Relaxed surfaces of Ba3Ge4 (Immm)

Miller indices refer to the conventional cell with roughly a = 5.0 Å, b = 19.6 Å, c = 4.3 Å. A slab's termination, or an adsorbate's site, needn't be the most stable one. Unless it was free, the lattice is the bulk crystal's, which may come from another functional.

A (121) slab (12 Ba and 16 Ge atoms), relaxed in r2SCAN+rVV10:
28
Lattice="6.6117 0 0 -0.5445 10.3068 0 0 0 26.4646" pbc="T T F"
Ba 5.267 2.857 8.018
Ge 1.915 2.085 8.21
Ge 0.095 8.161 8.269
Ba 3.346 9.354 8.664
Ba 1.96 5.434 8.785
Ge 0.521 0.193 9.076
Ge 5.334 6.377 9.366
Ge 5.7 1.013 10.997
Ge 3.621 7.141 11.076
Ba 2.477 1.889 11.4
Ba 0.536 8.297 11.747
Ba 5.808 4.367 11.952
Ge 4.011 9.403 12.281
Ge 2.579 5.198 12.363
Ge 2.36 10.257 14.101
Ge 0.928 6.052 14.184
Ba 6.287 0.782 14.513
Ba 4.403 7.159 14.718
Ba 3.007 3.259 15.065
Ge 1.318 8.315 15.388
Ge -0.217 4.136 15.467
Ge -0.394 9.078 17.099
Ge 4.963 4.956 17.388
Ba 2.98 10.021 17.68
Ba 1.593 6.102 17.8
Ge 4.845 7.295 18.196
Ge 3.569 3.064 18.255
Ba 0.217 2.292 18.446

A (010) slab (6 Ba and 8 Ge atoms), relaxed in r2SCAN+rVV10:
14
Lattice="4.2729 0 0 0 5.0455 0 0 0 32.7131" pbc="T T F"
Ba 2.136 0 7.905
Ge 0 2.523 8.771
Ge 2.136 2.523 10.186
Ba 0 0 11.462
Ge 2.136 2.523 12.751
Ge 0 2.523 14.171
Ba 2.136 0 15.037
Ba 0 2.523 17.676
Ge 2.136 0 18.542
Ge 0 0 19.962
Ba 2.136 2.523 21.251
Ge 0 0 22.527
Ge 2.136 0 23.942
Ba 0 2.523 24.808

A (001) slab (15 Ba and 20 Ge atoms), relaxed in r2SCAN+rVV10:
35
Lattice="5.0455 0 0 0 19.5548 0 0 0 24.3458" pbc="T T F"
Ba 0 3.461 7.646
Ba 2.523 9.777 7.634
Ba 0 16.093 7.646
Ge 2.523 1.231 7.902
Ge 0 7.183 7.946
Ge 0 12.372 7.946
Ge 2.523 18.324 7.902
Ge 2.523 2.651 9.981
Ba 2.523 6.172 9.97
Ge 0 8.522 9.984
Ge 0 11.032 9.984
Ba 2.523 13.383 9.97
Ge 2.523 16.904 9.981
Ba 0 0 10.07
Ge 2.523 1.309 12.173
Ba 0 3.586 12.173
Ge 0 7.236 12.173
Ba 2.523 9.777 12.173
Ge 0 12.319 12.173
Ba 0 15.969 12.173
Ge 2.523 18.246 12.173
Ba 0 0 14.275
Ge 2.523 2.651 14.364
Ba 2.523 6.172 14.376
Ge 0 8.522 14.362
Ge 0 11.032 14.362
Ba 2.523 13.383 14.376
Ge 2.523 16.904 14.364
Ge 2.523 1.231 16.444
Ge 0 7.183 16.399
Ge 0 12.372 16.399
Ge 2.523 18.324 16.444
Ba 0 3.461 16.7
Ba 2.523 9.777 16.712
Ba 0 16.093 16.7

A (130) slab (12 Ba and 16 Ge atoms), relaxed in r2SCAN+rVV10 with the first 12 atoms held:
28
Lattice="4.2729 0 0 2.1364 12.3643 0 0 0 31.3815" pbc="T T F"
Ge 2.136 3.615 12.489
Ge 4.273 2.498 13.354
Ba 4.273 6.177 13.696
Ge 4.273 9.856 14.038
Ge 2.136 8.739 14.903
Ba 2.136 12.087 15.502
Ba 2.136 3.355 15.88
Ge 2.136 6.703 16.479
Ge 4.273 5.586 17.343
Ba 4.273 9.265 17.686
Ge 2.136 0.58 18.028
Ge 2.136 11.827 18.893
Ba 4.273 9.641 7.954
Ge 2.136 0.496 8.55
Ge 2.136 11.664 9.473
Ba 4.273 2.936 9.716
Ge 4.273 6.82 10.274
Ge 2.136 5.414 10.44
Ba 2.136 8.928 11.518
Ba 2.136 0.214 11.956
Ba 4.273 2.864 19.426
Ba 2.136 6.514 19.863
Ge 2.136 10.028 20.942
Ge 4.273 8.622 21.107
Ba 2.136 0.141 21.666
Ge 2.136 3.778 21.908
Ge 4.273 2.582 22.831
Ba 4.273 5.801 23.427

A (123) slab (24 Ba and 32 Ge atoms), relaxed in r2SCAN+rVV10:
56
Lattice="10.3211 0 0 -4.5842 15.0451 0 0 0 25.9099" pbc="T T F"
Ba 0.425 10.944 7.976
Ge 6.967 7.097 8.059
Ba 5.501 4.083 8.172
Ba -4.222 15.004 8.172
Ge 2.197 3.078 8.3
Ge -1.115 7.99 8.391
Ge 3.803 12.047 8.58
Ba 1.646 6.192 9.002
Ge 8.27 2.355 9.339
Ge -1.434 13.318 9.355
Ba 6.88 10.323 9.465
Ba 1.912 14.577 9.485
Ge 0.284 3.132 9.823
Ge 5.24 7.107 9.847
Ge -0.235 8.835 10.636
Ge 4.711 12.846 10.692
Ba 3.136 1.399 10.871
Ba 8.315 5.639 10.941
Ba 3.153 9.736 10.946
Ge -3.2 13.494 11.107
Ge 6.497 2.485 11.177
Ge 1.052 4.096 11.994
Ge 5.909 8.224 12.026
Ba -0.386 11.831 12.125
Ba 9.471 0.979 12.308
Ba 4.36 5.097 12.314
Ge -1.943 8.69 12.527
Ge 3.019 12.959 12.508
Ge 7.144 3.543 13.383
Ge -2.402 14.319 13.402
Ba 0.841 7.136 13.596
Ba 6.051 11.254 13.602
Ba 5.587 0.402 13.785
Ge -0.708 4.009 13.884
Ge 4.149 8.137 13.916
Ge -1.296 9.748 14.733
Ge 3.817 13.784 14.803
Ba 2.048 2.497 14.964
Ba 7.208 6.594 14.969
Ba 2.066 10.834 15.039
Ge -4.094 14.432 15.218
Ge 5.437 3.398 15.274
Ge -0.039 5.126 16.062
Ge 4.917 9.101 16.087
Ba 8.642 1.91 16.445
Ba -1.295 12.701 16.425
Ge 7.252 9.878 16.571
Ge 2.051 13.96 16.555
Ba 3.555 6.04 16.908
Ge 1.398 0.186 17.33
Ge 6.316 4.242 17.519
Ge 3.004 9.155 17.61
Ba -0.299 8.15 17.738
Ba 4.839 12.274 17.738
Ba 4.777 1.289 17.934
Ge 8.556 5.136 17.851

A (141) slab (12 Ba and 16 Ge atoms), relaxed in r2SCAN+rVV10 with the first 14 atoms held:
28
Lattice="6.6117 0 0 2.2169 11.7527 0 0 0 25.3664" pbc="T T F"
Ge 3.85 5.254 10.613
Ba 5.775 2.452 10.703
Ge 2.47 3.174 11.185
Ba 7.156 6.325 11.327
Ge 5.231 9.476 11.469
Ge 3.85 7.396 12.041
Ba 1.925 10.198 11.95
Ge 1.089 3.445 13.325
Ba 3.014 0.643 13.416
Ge 6.32 1.365 13.898
Ba 4.395 4.515 14.04
Ge 2.47 7.666 14.181
Ba 5.775 8.388 14.663
Ge 1.089 5.586 14.754
Ba 1.967 4.404 7.925
Ge 6.712 7.078 7.993
Ge 5.321 5.092 8.602
Ba 3.391 8.136 8.673
Ge 8.067 11.17 8.913
Ba 2.554 0.185 9.086
Ge 6.637 9.163 9.33
Ge 4.913 1.677 16.036
Ba 2.385 10.655 16.28
Ge 5.7 11.423 16.453
Ba 1.548 2.704 16.694
Ge 6.23 5.748 16.765
Ge 4.839 3.762 17.373
Ba 2.972 6.436 17.441

A (170) slab (15 Ba and 20 Ge atoms), relaxed in r2SCAN+rVV10 with the first 11 atoms held:
35
Lattice="4.2729 0 0 2.1364 20.1853 0 0 0 27.8559" pbc="T T F"
Ba 2.136 11.514 12.161
Ge 4.273 14.142 12.624
Ge 2.136 5.4 12.788
Ba 4.273 8.027 13.251
Ge 2.136 19.24 13.832
Ba 2.136 1.885 13.928
Ge 4.273 4.716 14.024
Ba 2.136 15.928 14.605
Ge 4.273 18.556 15.068
Ge 2.136 9.814 15.232
Ba 4.273 12.442 15.694
Ge 4.273 16.737 8.103
Ba 2.136 19.404 8.353
Ge 2.136 10.671 8.908
Ba 4.273 13.296 8.969
Ba 2.136 7.472 9.242
Ge 2.136 16.275 9.387
Ge 4.273 9.848 10.206
Ge 2.136 0.955 10.365
Ba 4.273 3.58 10.756
Ge 2.136 14.687 11.285
Ge 4.273 0.26 11.588
Ba 4.273 17.671 11.595
Ge 4.273 3.51 16.268
Ba 2.136 6.284 16.261
Ge 4.273 9.268 16.571
Ba 4.273 0.19 17.1
Ge 2.136 2.815 17.491
Ge 2.136 14.108 17.65
Ge 4.273 7.681 18.469
Ba 4.273 16.483 18.614
Ba 2.136 10.66 18.887
Ge 4.273 13.284 18.948
Ba 4.273 4.552 19.502
Ge 2.136 7.219 19.753

A (101) slab (24 Ba and 32 Ge atoms), relaxed in r2SCAN+rVV10 with the first 22 atoms held:
56
Lattice="6.6117 0 0 0 19.5548 0 0 0 28.8428" pbc="T T F"
Ge 5.775 2.7 12.791
Ba 2.47 3.568 12.791
Ba 5.775 6.21 12.791
Ge 2.47 7.077 12.791
Ge 2.47 12.477 12.791
Ba 5.775 13.345 12.791
Ba 2.47 15.987 12.791
Ge 5.775 16.855 12.791
Ba 1.089 0 14.421
Ge 4.395 1.287 14.421
Ge 1.089 8.49 14.421
Ba 4.395 9.777 14.421
Ge 1.089 11.065 14.421
Ge 4.395 18.268 14.421
Ge 3.014 2.7 16.052
Ba 6.32 3.568 16.052
Ba 3.014 6.21 16.052
Ge 6.32 7.077 16.052
Ge 6.32 12.477 16.052
Ba 3.014 13.345 16.052
Ba 6.32 15.987 16.052
Ge 3.014 16.855 16.052
Ba 3.495 9.777 8.007
Ge 0.14 8.566 8.114
Ge 0.14 10.988 8.114
Ba 5.259 3.452 9.304
Ba 5.259 16.102 9.304
Ba 1.959 6.158 9.416
Ba 1.959 13.397 9.416
Ge 5.223 7.141 9.53
Ge 5.223 12.414 9.53
Ge 1.924 2.742 9.716
Ge 1.924 16.813 9.716
Ge 0.475 1.287 11.112
Ge 0.475 18.267 11.112
Ba 3.79 0 11.186
Ge 3.856 8.5 11.217
Ge 3.856 11.055 11.217
Ba 0.547 9.777 11.271
Ba 4.936 0 17.571
Ge 1.627 1.278 17.626
Ge 1.627 18.277 17.626
Ge 5.008 8.49 17.731
Ba 1.694 9.777 17.657
Ge 5.008 11.065 17.731
Ge 3.56 7.035 19.127
Ge 3.56 12.52 19.127
Ge 0.261 2.637 19.313
Ge 0.261 16.918 19.313
Ba 3.524 3.619 19.427
Ba 3.524 15.936 19.427
Ba 0.225 6.325 19.539
Ba 0.225 13.23 19.539
Ge 5.344 1.211 20.729
Ge 5.344 18.344 20.729
Ba 1.989 0 20.836

A (101) slab (12 Ba and 16 Ge atoms), relaxed in r2SCAN+rVV10 with the first 14 atoms held:
28
Lattice="6.6117 0 0 -3.3058 9.7774 0 0 0 27.2125" pbc="T T F"
Ba 3.85 0 11.161
Ge 0.544 1.287 11.161
Ge -2.761 8.49 11.161
Ge -0.836 2.7 12.791
Ba 2.47 3.568 12.791
Ba -0.836 6.21 12.791
Ge 2.47 7.077 12.791
Ba 1.089 0 14.421
Ge 4.395 1.287 14.421
Ge 1.089 8.49 14.421
Ge 3.014 2.7 16.052
Ba -0.292 3.568 16.052
Ba 3.014 6.21 16.052
Ge -0.292 7.077 16.052
Ba 0.227 0 7.969
Ge 3.472 1.215 8.044
Ge 0.166 8.562 8.044
Ba 5.318 3.585 9.372
Ba 2.012 6.192 9.372
Ge 1.977 2.629 9.519
Ge -1.329 7.148 9.519
Ba 5.01 0 17.664
Ge 1.694 1.292 17.721
Ge -1.612 8.485 17.721
Ge 0.29 2.777 19.129
Ge 3.596 7 19.129
Ba 3.595 3.516 19.496
Ba 0.289 6.261 19.496

A (110) slab (18 Ba and 24 Ge atoms), relaxed in r2SCAN+rVV10 with the first 16 atoms held:
42
Lattice="4.2729 0 0 0 20.1952 0 0 0 30.4565" pbc="T T F"
Ba 0 1.261 12.785
Ba 2.136 11.358 12.785
Ba 0 7.903 13.677
Ba 2.136 18.001 13.677
Ge 0 4.505 14.554
Ge 2.136 14.603 14.554
Ge 2.136 3.137 14.907
Ge 0 13.235 14.907
Ge 2.136 0.645 15.55
Ge 0 10.742 15.55
Ge 2.136 9.374 15.903
Ge 0 19.472 15.903
Ba 2.136 5.976 16.78
Ba 0 16.073 16.78
Ba 0 2.521 17.671
Ba 2.136 12.619 17.671
Ba 0 0.849 8.522
Ge 2.136 3.811 8.534
Ba 0 6.57 8.588
Ba 2.136 16.775 8.714
Ge 0 11.913 9.846
Ge 2.136 13.26 9.792
Ge 0 3.611 10.017
Ge 2.136 19.575 10.606
Ge 2.136 8.168 10.805
Ge 0 9.614 10.783
Ge 0 18.094 10.978
Ba 2.136 4.9 11.908
Ba 0 14.787 11.86
Ba 0 8.979 18.549
Ba 2.136 19.288 18.597
Ge 2.136 15.981 19.478
Ge 2.136 4.265 19.674
Ge 0 5.711 19.652
Ge 0 14.499 19.85
Ge 2.136 10.269 20.439
Ge 2.136 1.967 20.61
Ge 0 0.619 20.665
Ba 0 17.299 21.742
Ba 2.136 7.309 21.868
Ge 0 10.069 21.923
Ba 2.136 13.03 21.935

A (160) slab (24 Ba and 32 Ge atoms), relaxed in r2SCAN+rVV10 with the first 22 atoms held:
56
Lattice="4.2729 0 0 0 36.0395 0 0 0 27.18" pbc="T T F"
Ba 2.136 32.853 11.537
Ba 0 26.679 11.796
Ge 0 35.671 11.824
Ge 0 20.537 12.006
Ge 2.136 29.269 12.436
Ge 2.136 14.135 12.618
Ba 2.136 23.127 12.646
Ba 0 16.953 12.906
Ba 2.136 10.779 13.165
Ge 2.136 19.77 13.193
Ge 2.136 4.636 13.375
Ge 0 13.369 13.805
Ba 0 7.226 14.015
Ge 0 34.274 13.987
Ba 2.136 1.052 14.274
Ba 0 30.918 14.534
Ge 0 3.87 14.562
Ge 0 24.775 14.744
Ge 2.136 33.508 15.173
Ge 2.136 18.374 15.356
Ba 2.136 27.365 15.384
Ba 0 21.191 15.643
Ge 2.136 32.159 8.026
Ge 0 26.063 8.492
Ba 0 34.808 8.493
Ba 0 22.851 8.604
Ba 2.136 28.666 8.723
Ge 0 31.576 9.26
Ge 0 16.212 9.418
Ge 2.136 25.158 9.733
Ge 2.136 10.175 9.838
Ba 2.136 18.847 9.824
Ba 2.136 6.953 9.995
Ba 0 12.758 10.114
Ge 2.136 0.354 10.61
Ge 2.136 15.593 10.618
Ge 0 9.276 11.072
Ge 0 29.942 11.142
Ba 0 2.96 11.215
Ba 2.136 15.045 15.965
Ge 2.136 24.103 16.038
Ge 2.136 8.729 16.108
Ge 0 2.412 16.562
Ge 0 17.651 16.57
Ba 2.136 5.247 17.066
Ba 0 11.052 17.185
Ge 0 7.83 17.342
Ge 0 28.887 17.447
Ba 0 35.197 17.356
Ge 2.136 1.793 17.762
Ge 2.136 22.469 17.92
Ba 0 25.378 18.457
Ba 2.136 31.193 18.576
Ba 2.136 19.236 18.687
Ge 2.136 27.981 18.688
Ge 0 21.885 19.154

A (150) slab (12 Ba and 16 Ge atoms), relaxed in r2SCAN+rVV10 with the first 14 atoms held:
28
Lattice="4.2729 0 0 2.1364 15.9594 0 0 0 26.25" pbc="T T F"
Ge 4.273 15.611 10.991
Ge 2.136 9.181 11.051
Ba 2.136 5.79 11.308
Ba 4.273 11.963 11.579
Ba 4.273 2.177 11.851
Ge 2.136 14.746 12.108
Ge 4.273 8.315 12.168
Ge 2.136 3.64 14.082
Ge 2.136 13.169 14.142
Ba 2.136 9.778 14.399
Ba 4.273 15.951 14.671
Ba 4.273 6.165 14.942
Ge 4.273 2.774 15.199
Ge 4.273 12.303 15.259
Ba 2.136 2.254 7.793
Ge 2.136 5.448 7.975
Ge 4.273 11.526 8.037
Ba 4.273 8.005 8.439
Ba 2.136 14.115 8.672
Ge 4.273 4.44 9.142
Ge 2.136 10.794 9.171
Ge 4.273 1.161 17.079
Ge 2.136 7.515 17.108
Ba 2.136 13.799 17.578
Ba 2.136 3.95 17.811
Ge 2.136 0.429 18.213
Ge 4.273 6.507 18.275
Ba 4.273 9.701 18.457

A (271) slab (21 Ba and 28 Ge atoms), relaxed in r2SCAN+rVV10 with the first 19 atoms held:
49
Lattice="9.9241 0 0 -2.0081 12.3858 0 0 0 26.8535" pbc="T T F"
Ge 3.679 10.068 11.645
Ba 6.802 8.385 11.712
Ge 5.519 11.85 11.654
Ge 8.084 4.92 11.769
Ge 0 6.702 11.779
Ba 1.283 3.568 12.094
Ba -1.283 11.868 13.045
Ba 3.122 7.052 13.427
Ge 0 8.734 13.359
Ge 1.84 10.516 13.369
Ge 4.405 3.587 13.484
Ge 6.245 5.369 13.494
Ba 7.527 2.235 13.809
Ba 4.962 10.535 14.76
Ba -0.557 5.718 15.142
Ge 6.245 7.401 15.074
Ge 8.084 9.183 15.084
Ge 0.725 2.253 15.199
Ge 2.565 4.035 15.209
Ba 2.176 3.238 7.774
Ba 4.264 11.017 8.318
Ge 3.271 0.121 8.358
Ge 4.944 1.934 8.548
Ge 7.417 9.341 8.517
Ba 8.651 6.361 8.56
Ge 5.599 7.686 8.606
Ba 8.1 2.128 9.503
Ge 7.267 11.463 9.763
Ge 1.358 0.741 9.938
Ge 3.53 8.164 9.896
Ba 0.551 9.746 10.036
Ge 1.836 6.222 10.07
Ba 4.97 4.918 10.294
Ba 4.418 0.83 11.51
Ba 3.835 0.888 15.343
Ba 1.274 9.185 16.559
Ba 5.694 4.357 16.818
Ge 4.408 7.881 16.783
Ge 6.894 0.976 16.915
Ge 2.715 5.939 16.958
Ge 8.901 2.64 17.09
Ba -1.856 11.975 17.35
Ge 0.645 6.418 18.247
Ge 8.752 4.762 18.336
Ba 7.518 7.742 18.293
Ge 1.301 12.169 18.305
Ge 4.982 1.596 18.495
Ba 1.981 3.086 18.536
Ba 4.068 10.865 19.08

A (2 11 1) slab (24 Ba and 32 Ge atoms), relaxed in r2SCAN+rVV10 with the first 20 atoms held:
56
Lattice="9.9241 0 0 -4.5732 15.4387 0 0 0 26.8578" pbc="T T F"
Ge -3.122 14.04 11.673
Ba 0.725 5.922 12.043
Ge 7.527 7.312 12.027
Ge 3.291 0.336 12.079
Ba 0.168 1.727 12.063
Ge -0.557 9.047 12.433
Ba 6.245 10.703 12.741
Ge 3.122 12.359 13.049
Ba 6.413 0.046 13.439
Ba 6.97 4.24 13.419
Ge 3.848 5.631 13.403
Ge 4.962 14.094 13.455
Ge 5.687 7.366 13.809
Ba 2.565 9.022 14.117
Ge -0.557 10.677 14.425
Ba 3.291 2.559 14.795
Ge 0.168 3.949 14.779
Ge 1.283 12.413 14.83
Ba -1.84 13.803 14.814
Ge 2.008 5.685 15.184
Ba 1.927 10.92 7.958
Ge -1.128 12.272 8.287
Ba 2.083 0.197 8.6
Ge 0.678 13.874 8.564
Ge 8.995 1.64 8.895
Ba 7.846 4.67 8.915
Ba -1.938 9.297 9.261
Ge 4.967 10.682 9.407
Ge 0.775 3.401 9.455
Ge -3.261 12.575 9.547
Ba 3.696 14.056 10.028
Ge 5.04 0.344 10.121
Ba 3.882 3.372 10.518
Ge 7.067 1.9 10.632
Ba 4.392 7.619 10.628
Ge 1.258 9.053 10.643
Ge 3.189 10.635 11.214
Ba -0.031 12.39 11.53
Ba -1.083 7.334 15.328
Ge 5.621 9.089 15.644
Ge 6.316 2.386 16.226
Ge -2.373 10.672 16.215
Ba 4.418 12.105 16.23
Ba 9.501 0.914 16.339
Ge 8.343 3.942 16.737
Ba 5.113 5.669 16.829
Ge 2.146 7.15 17.311
Ge 2.684 0.885 17.403
Ge 3.843 9.043 17.451
Ba 0.824 10.428 17.597
Ba 0.964 15.055 17.943
Ge 4.388 2.646 17.963
Ba 1.376 4.088 18.258
Ge 8.131 5.85 18.294
Ge 0.013 7.453 18.571
Ba 6.882 8.804 18.9
